Relaxed structures from a DFT study of Cl2 adsorbed on bare Ta(110)

They can include metastable forms and reference structures, such as a clean host or a free molecule. Learned potentials proposed many of the starting structures, and made any amorphous part.

A slab (Cl2Ta64), relaxed in r2SCAN+rVV10 with the first 32 atoms held:
66
Lattice="11.4097 0 0 -3.8032 10.7572 0 0 0 24" pbc="T T F"
Ta 0.951 1.345 5
Ta 3.803 1.345 5
Ta 6.656 1.345 5
Ta 9.508 1.345 5
Ta 0 4.034 5
Ta 2.852 4.034 5
Ta 5.705 4.034 5
Ta 8.557 4.034 5
Ta -0.951 6.723 5
Ta 1.902 6.723 5
Ta 4.754 6.723 5
Ta 7.606 6.723 5
Ta -1.902 9.412 5
Ta 0.951 9.412 5
Ta 3.803 9.412 5
Ta 6.656 9.412 5
Ta 0 0 7.329
Ta 2.852 0 7.329
Ta 5.705 0 7.329
Ta 8.557 0 7.329
Ta -0.951 2.689 7.329
Ta 1.902 2.689 7.329
Ta 4.754 2.689 7.329
Ta 7.606 2.689 7.329
Ta -1.902 5.379 7.329
Ta 0.951 5.379 7.329
Ta 3.803 5.379 7.329
Ta 6.656 5.379 7.329
Ta -2.852 8.068 7.329
Ta 0 8.068 7.329
Ta 2.852 8.068 7.329
Ta 5.705 8.068 7.329
Ta 0.948 1.337 9.623
Ta 3.797 1.341 9.631
Ta 6.667 1.335 9.647
Ta 9.519 1.339 9.637
Ta -0.962 6.729 9.637
Ta 1.89 6.733 9.647
Ta 4.761 6.727 9.631
Ta 7.609 6.732 9.623
Ta -1.905 9.415 9.642
Ta 0.946 9.417 9.639
Ta 3.808 9.408 9.639
Ta 6.659 9.411 9.642
Ta -0.001 4.04 9.66
Ta 2.858 4.04 9.705
Ta 5.699 4.028 9.705
Ta 8.558 4.028 9.66
Ta 0.029 -0.001 11.878
Ta 2.86 0.017 11.883
Ta 1.869 2.624 11.934
Ta 4.733 2.578 11.94
Ta 7.652 2.628 11.912
Ta 10.446 2.673 11.869
Ta -1.889 5.395 11.869
Ta 0.905 5.439 11.912
Ta 6.689 5.443 11.934
Ta 3.824 5.49 11.939
Ta -0.033 8.075 11.88
Ta 2.827 8.082 11.866
Ta 5.698 8.05 11.883
Ta 8.528 8.068 11.878
Ta 1.927 10.743 11.866
Ta 4.787 10.75 11.88
Cl 6.101 3.75 13.747
Cl 2.46 4.316 13.747

A slab (Cl2Ta64), relaxed in r2SCAN+rVV10 with the first 32 atoms held:
66
Lattice="11.4097 0 0 -3.8032 10.7572 0 0 0 24" pbc="T T F"
Ta 0.951 1.345 5
Ta 3.803 1.345 5
Ta 6.656 1.345 5
Ta 9.508 1.345 5
Ta 0 4.034 5
Ta 2.852 4.034 5
Ta 5.705 4.034 5
Ta 8.557 4.034 5
Ta -0.951 6.723 5
Ta 1.902 6.723 5
Ta 4.754 6.723 5
Ta 7.606 6.723 5
Ta -1.902 9.412 5
Ta 0.951 9.412 5
Ta 3.803 9.412 5
Ta 6.656 9.412 5
Ta 0 0 7.329
Ta 2.852 0 7.329
Ta 5.705 0 7.329
Ta 8.557 0 7.329
Ta -0.951 2.689 7.329
Ta 1.902 2.689 7.329
Ta 4.754 2.689 7.329
Ta 7.606 2.689 7.329
Ta -1.902 5.379 7.329
Ta 0.951 5.379 7.329
Ta 3.803 5.379 7.329
Ta 6.656 5.379 7.329
Ta -2.852 8.068 7.329
Ta 0 8.068 7.329
Ta 2.852 8.068 7.329
Ta 5.705 8.068 7.329
Ta 0.954 1.343 9.642
Ta 3.796 1.339 9.622
Ta 9.517 1.337 9.637
Ta 0.006 4.031 9.639
Ta 2.852 4.028 9.633
Ta 8.569 4.027 9.648
Ta -0.957 6.727 9.638
Ta 1.888 6.731 9.646
Ta 7.608 6.733 9.629
Ta -1.906 9.415 9.642
Ta 0.941 9.421 9.637
Ta 6.661 9.418 9.624
Ta 6.661 1.347 9.659
Ta 5.708 4.041 9.704
Ta 4.75 6.717 9.707
Ta 3.796 9.412 9.66
Ta 2.84 0.028 11.878
Ta 8.566 0.021 11.869
Ta 4.701 2.636 11.932
Ta -0.935 2.66 11.88
Ta 1.915 2.704 11.883
Ta 7.672 2.669 11.913
Ta 3.709 5.327 11.947
Ta -1.879 5.359 11.865
Ta 0.929 5.399 11.866
Ta 6.756 5.438 11.935
Ta -0.021 8.097 11.879
Ta 2.776 8.092 11.911
Ta 5.752 8.118 11.937
Ta 8.542 8.057 11.884
Ta -3.795 10.73 11.877
Ta 1.89 10.743 11.869
Cl 6.077 3.78 13.742
Cl 4.331 7.026 13.751

A slab (Cl2Ta64), relaxed in r2SCAN+rVV10 with the first 32 atoms held:
66
Lattice="11.4097 0 0 -3.8032 10.7572 0 0 0 24" pbc="T T F"
Ta 0.951 1.345 5
Ta 3.803 1.345 5
Ta 6.656 1.345 5
Ta 9.508 1.345 5
Ta 0 4.034 5
Ta 2.852 4.034 5
Ta 5.705 4.034 5
Ta 8.557 4.034 5
Ta -0.951 6.723 5
Ta 1.902 6.723 5
Ta 4.754 6.723 5
Ta 7.606 6.723 5
Ta -1.902 9.412 5
Ta 0.951 9.412 5
Ta 3.803 9.412 5
Ta 6.656 9.412 5
Ta 0 0 7.329
Ta 2.852 0 7.329
Ta 5.705 0 7.329
Ta 8.557 0 7.329
Ta -0.951 2.689 7.329
Ta 1.902 2.689 7.329
Ta 4.754 2.689 7.329
Ta 7.606 2.689 7.329
Ta -1.902 5.379 7.329
Ta 0.951 5.379 7.329
Ta 3.803 5.379 7.329
Ta 6.656 5.379 7.329
Ta -2.852 8.068 7.329
Ta 0 8.068 7.329
Ta 2.852 8.068 7.329
Ta 5.705 8.068 7.329
Ta 0.952 1.343 9.645
Ta 3.811 1.34 9.644
Ta 9.506 1.345 9.623
Ta 6.662 1.354 9.628
Ta 0.012 4.029 9.645
Ta 2.864 4.026 9.647
Ta 5.708 4.031 9.633
Ta 8.55 4.024 9.628
Ta 4.765 6.715 9.646
Ta 7.613 6.717 9.644
Ta 3.811 9.403 9.645
Ta 6.658 9.411 9.646
Ta -0.951 6.712 9.681
Ta 1.916 6.713 9.671
Ta -1.893 9.406 9.653
Ta 0.961 9.416 9.682
Ta -0.935 2.663 11.849
Ta 4.783 10.75 11.849
Ta 2.821 0.019 11.873
Ta 11.399 0.009 11.885
Ta 5.74 0.067 11.935
Ta 1.918 2.683 11.888
Ta 4.777 2.668 11.882
Ta 7.597 2.696 11.88
Ta 1.029 5.304 11.911
Ta 9.456 5.323 11.935
Ta 3.838 5.355 11.898
Ta 6.683 5.363 11.882
Ta 2.947 8.02 11.911
Ta 5.715 8.054 11.888
Ta 8.528 8.091 11.871
Ta -0.033 8.089 11.97
Cl -0.493 6.313 13.767
Cl 1.483 9.119 13.768

A slab (Cl2Ta64), relaxed in r2SCAN+rVV10 with the first 32 atoms held:
66
Lattice="11.4097 0 0 -3.8032 10.7572 0 0 0 24" pbc="T T F"
Ta 0.951 1.345 5
Ta 3.803 1.345 5
Ta 6.656 1.345 5
Ta 9.508 1.345 5
Ta 0 4.034 5
Ta 2.852 4.034 5
Ta 5.705 4.034 5
Ta 8.557 4.034 5
Ta -0.951 6.723 5
Ta 1.902 6.723 5
Ta 4.754 6.723 5
Ta 7.606 6.723 5
Ta -1.902 9.412 5
Ta 0.951 9.412 5
Ta 3.803 9.412 5
Ta 6.656 9.412 5
Ta 0 0 7.329
Ta 2.852 0 7.329
Ta 5.705 0 7.329
Ta 8.557 0 7.329
Ta -0.951 2.689 7.329
Ta 1.902 2.689 7.329
Ta 4.754 2.689 7.329
Ta 7.606 2.689 7.329
Ta -1.902 5.379 7.329
Ta 0.951 5.379 7.329
Ta 3.803 5.379 7.329
Ta 6.656 5.379 7.329
Ta -2.852 8.068 7.329
Ta 0 8.068 7.329
Ta 2.852 8.068 7.329
Ta 5.705 8.068 7.329
Ta 0.957 1.343 9.638
Ta 3.801 1.335 9.628
Ta 9.523 1.337 9.645
Ta -0.007 4.038 9.64
Ta 2.841 4.041 9.648
Ta 8.556 4.038 9.634
Ta -0.954 6.725 9.642
Ta 1.892 6.732 9.637
Ta 7.614 6.73 9.621
Ta -1.898 9.41 9.642
Ta 0.945 9.408 9.624
Ta 6.665 9.405 9.637
Ta 6.66 1.353 9.708
Ta 5.701 4.027 9.702
Ta 4.748 6.721 9.659
Ta 3.81 9.414 9.66
Ta 2.866 0.011 11.885
Ta 4.649 2.631 11.931
Ta -0.931 2.67 11.865
Ta 1.877 2.71 11.866
Ta 0.934 5.41 11.88
Ta 3.737 5.401 11.913
Ta 6.707 5.436 11.93
Ta 9.491 5.363 11.883
Ta -2.841 8.041 11.88
Ta 2.841 8.048 11.868
Ta -0.01 8.096 11.877
Ta 5.714 8.082 11.869
Ta -3.783 10.73 11.878
Ta 1.853 10.713 11.938
Ta 4.831 10.734 11.91
Ta 7.696 2.741 11.951
Cl 5.336 4.284 13.737
Cl 7.087 1.036 13.754

A slab (Cl2Ta64), relaxed in rev-vdW-DF2 with the first 32 atoms held:
66
Lattice="11.4314 0 0 -3.8105 10.7776 0 0 0 24.0456" pbc="T T F"
Ta 0.953 1.348 5.009
Ta 3.81 1.348 5.009
Ta 6.669 1.348 5.009
Ta 9.526 1.348 5.009
Ta 0 4.042 5.009
Ta 2.857 4.042 5.009
Ta 5.716 4.042 5.009
Ta 8.573 4.042 5.009
Ta -0.953 6.736 5.009
Ta 1.906 6.736 5.009
Ta 4.763 6.736 5.009
Ta 7.621 6.736 5.009
Ta -1.906 9.43 5.009
Ta 0.953 9.43 5.009
Ta 3.81 9.43 5.009
Ta 6.669 9.43 5.009
Ta 0 0 7.343
Ta 2.857 0 7.343
Ta 5.716 0 7.343
Ta 8.573 0 7.343
Ta -0.953 2.694 7.343
Ta 1.906 2.694 7.343
Ta 4.763 2.694 7.343
Ta 7.621 2.694 7.343
Ta -1.906 5.389 7.343
Ta 0.953 5.389 7.343
Ta 3.81 5.389 7.343
Ta 6.669 5.389 7.343
Ta -2.857 8.083 7.343
Ta 0 8.083 7.343
Ta 2.857 8.083 7.343
Ta 5.716 8.083 7.343
Ta 0.951 1.339 9.641
Ta 3.801 1.346 9.649
Ta 4.773 6.738 9.649
Ta 7.623 6.744 9.641
Ta 6.678 1.338 9.669
Ta 9.536 1.343 9.657
Ta -0.001 4.048 9.678
Ta 2.864 4.046 9.725
Ta 5.71 4.037 9.726
Ta 8.574 4.035 9.678
Ta -0.963 6.741 9.657
Ta 1.895 6.745 9.669
Ta -1.908 9.432 9.659
Ta 0.948 9.435 9.657
Ta 3.815 9.426 9.657
Ta 6.671 9.429 9.659
Ta 0.033 -0.001 11.895
Ta 2.865 0.02 11.901
Ta 7.681 2.632 11.931
Ta 10.471 2.683 11.89
Ta -1.897 5.401 11.89
Ta 0.893 5.45 11.931
Ta -0.031 8.091 11.897
Ta 2.833 8.1 11.885
Ta 5.709 8.063 11.901
Ta 8.541 8.084 11.895
Ta 1.93 10.761 11.885
Ta 4.794 10.769 11.897
Ta 1.888 2.632 11.955
Ta 4.746 2.594 11.955
Ta 3.827 5.49 11.955
Ta 6.686 5.451 11.955
Cl 6.162 3.721 13.781
Cl 2.415 4.36 13.781

A slab (Cl2Ta64), relaxed in vdW-DF2 with the first 32 atoms held:
66
Lattice="11.7143 0 0 -3.9048 11.0444 0 0 0 24.6408" pbc="T T F"
Ta 0.976 1.381 5.133
Ta 3.905 1.381 5.133
Ta 6.834 1.381 5.133
Ta 9.762 1.381 5.133
Ta 0 4.142 5.133
Ta 2.928 4.142 5.133
Ta 5.857 4.142 5.133
Ta 8.786 4.142 5.133
Ta -0.976 6.902 5.133
Ta 1.953 6.902 5.133
Ta 4.881 6.902 5.133
Ta 7.809 6.902 5.133
Ta -1.953 9.663 5.133
Ta 0.976 9.663 5.133
Ta 3.905 9.663 5.133
Ta 6.834 9.663 5.133
Ta 0 0 7.525
Ta 2.928 0 7.525
Ta 5.857 0 7.525
Ta 8.786 0 7.525
Ta -0.976 2.761 7.525
Ta 1.953 2.761 7.525
Ta 4.881 2.761 7.525
Ta 7.809 2.761 7.525
Ta -1.953 5.523 7.525
Ta 0.976 5.523 7.525
Ta 3.905 5.523 7.525
Ta 6.834 5.523 7.525
Ta -2.928 8.283 7.525
Ta 0 8.283 7.525
Ta 2.928 8.283 7.525
Ta 5.857 8.283 7.525
Ta 0.978 1.373 9.881
Ta 3.896 1.379 9.887
Ta 6.844 1.372 9.906
Ta 9.773 1.376 9.894
Ta -0.001 4.149 9.916
Ta 8.787 4.134 9.916
Ta -0.988 6.907 9.894
Ta 1.941 6.911 9.906
Ta 4.89 6.905 9.887
Ta 7.808 6.91 9.881
Ta -1.956 9.667 9.899
Ta 0.971 9.667 9.892
Ta 3.909 9.66 9.892
Ta 6.837 9.661 9.899
Ta 2.937 4.144 9.97
Ta 5.849 4.139 9.97
Ta 0.043 0 12.181
Ta 2.939 0.029 12.193
Ta 4.862 2.642 12.244
Ta 1.946 2.688 12.248
Ta 7.892 2.682 12.214
Ta 10.725 2.749 12.178
Ta -1.939 5.535 12.178
Ta 0.895 5.601 12.214
Ta 3.923 5.642 12.243
Ta 6.84 5.595 12.248
Ta -0.036 8.291 12.184
Ta 2.9 8.305 12.171
Ta 5.848 8.255 12.193
Ta 8.743 8.283 12.181
Ta 1.981 11.023 12.171
Ta 4.917 11.036 12.184
Cl 6.337 3.785 14.155
Cl 2.452 4.496 14.154

A slab (Cl2Ta64), relaxed in RPBE with the first 32 atoms held:
66
Lattice="11.5683 0 0 -3.8561 10.9067 0 0 0 24.3336" pbc="T T F"
Ta 0.964 1.364 5.069
Ta 3.856 1.364 5.069
Ta 6.748 1.364 5.069
Ta 9.64 1.364 5.069
Ta 0 4.09 5.069
Ta 2.892 4.09 5.069
Ta 5.784 4.09 5.069
Ta 8.676 4.09 5.069
Ta -0.964 6.816 5.069
Ta 1.928 6.816 5.069
Ta 4.82 6.816 5.069
Ta 7.712 6.816 5.069
Ta -1.928 9.543 5.069
Ta 0.964 9.543 5.069
Ta 3.856 9.543 5.069
Ta 6.748 9.543 5.069
Ta 0 0 7.431
Ta 2.892 0 7.431
Ta 5.784 0 7.431
Ta 8.676 0 7.431
Ta -0.964 2.726 7.431
Ta 1.928 2.726 7.431
Ta 4.82 2.726 7.431
Ta 7.712 2.726 7.431
Ta -1.928 5.454 7.431
Ta 0.964 5.454 7.431
Ta 3.856 5.454 7.431
Ta 6.748 5.454 7.431
Ta -2.892 8.18 7.431
Ta 0 8.18 7.431
Ta 2.892 8.18 7.431
Ta 5.784 8.18 7.431
Ta 0.963 1.357 9.759
Ta 3.849 1.363 9.766
Ta 6.757 1.354 9.782
Ta 9.65 1.358 9.771
Ta -0.002 4.096 9.792
Ta 2.898 4.095 9.841
Ta 5.778 4.086 9.841
Ta 8.678 4.084 9.792
Ta -0.974 6.822 9.771
Ta 1.919 6.826 9.782
Ta 4.827 6.817 9.766
Ta 7.713 6.823 9.759
Ta -1.932 9.546 9.778
Ta 0.959 9.548 9.772
Ta 3.861 9.539 9.772
Ta 6.752 9.541 9.778
Ta 0.039 0.002 12.028
Ta 2.902 0.026 12.037
Ta 10.587 2.712 12.021
Ta -1.91 5.468 12.021
Ta -0.034 8.185 12.03
Ta 2.866 8.2 12.018
Ta 5.775 8.154 12.037
Ta 8.638 8.178 12.028
Ta 1.954 10.887 12.018
Ta 4.854 10.901 12.03
Ta 4.809 2.621 12.091
Ta 1.913 2.664 12.09
Ta 7.769 2.664 12.062
Ta 0.908 5.515 12.062
Ta 6.764 5.516 12.09
Ta 3.866 5.559 12.091
Cl 6.248 3.76 13.951
Cl 2.431 4.418 13.95
